Relaxed structures: Y3Si5 on Si(111), with segregated Hf

The contact is strained to fit the semiconductor's face, in one or more orientations, and the learned potential PET-MAD chose the terminations. DFT then relaxed each cell, with the semiconductor's middle held.

A periodic cell with two interfaces (Hf2Si63Y10), relaxed in r2SCAN:
75
Lattice="0 6.6622 0 -5.7697 -3.3311 0 -0.0138 -0.0109 39.1337" pbc="T T T"
Si -3.846 0 1.178
Si 0 0 1.178
Si -1.923 3.331 1.178
Si -3.846 -2.221 1.963
Si -5.77 1.11 1.963
Si -1.923 1.11 1.963
Si -3.846 -2.221 4.318
Si -5.77 1.11 4.318
Si -1.923 1.11 4.318
Si -5.77 -1.11 5.104
Si -1.923 -1.11 5.104
Si -3.846 2.221 5.104
Si -1.929 -1.114 7.464
Si -3.848 2.215 7.462
Si -0.006 2.222 7.461
Si -3.847 -0.009 8.249
Si -5.765 3.328 8.219
Si -1.925 3.326 8.252
Si -3.874 -0.01 10.59
Si -0.01 0.018 10.554
Si -1.958 3.342 10.597
Si -3.922 -2.242 11.543
Si -1.901 1.074 11.471
Si -0.02 4.515 11.476
Y -3.847 0.071 13.5
Y -1.864 3.307 13.498
Hf -0.088 6.602 13.587
Si -5.498 -1.313 15.408
Si -3.871 2.612 15.427
Si -2.176 5.397 15.436
Si -5.774 1.137 15.454
Si -1.94 1.119 15.455
Y -0.114 -0.035 17.498
Y -3.878 0.105 17.486
Y -1.822 3.257 17.488
Si -2.212 5.378 19.545
Si -5.545 -1.245 19.606
Si -1.939 1.092 19.595
Si -3.849 2.522 19.55
Si -0.01 4.448 19.598
Y -0.032 6.604 21.649
Y -3.826 0.044 21.658
Y -1.927 3.317 21.654
Si -4.151 -2.094 23.71
Si -1.923 -1.099 23.673
Si -1.59 1.279 23.736
Si -3.83 2.222 23.674
Si -0.018 4.185 23.728
Y -3.798 0.027 25.641
Hf -5.775 3.23 25.561
Y -1.991 3.379 25.647
Si -5.758 -1.187 27.594
Si -3.899 2.226 27.663
Si -1.863 5.57 27.661
Si -3.852 -0.028 28.544
Si -1.907 3.306 28.538
Si -5.76 3.333 28.579
Si -3.866 -0.009 30.885
Si -0.018 -0.003 30.915
Si -1.937 3.322 30.883
Si -1.939 1.101 31.672
Si -3.854 4.432 31.671
Si -0.012 4.43 31.671
Si -3.86 -2.232 34.03
Si -1.937 1.099 34.03
Si -0.014 4.431 34.03
Si -1.937 -1.121 34.815
Si -3.86 2.21 34.815
Si -0.014 2.21 34.815
Si -1.937 -1.121 37.171
Si -3.86 2.21 37.171
Si -0.014 2.21 37.171
Si -3.86 -0.011 37.956
Si -0.014 -0.011 37.956
Si -1.937 3.32 37.956
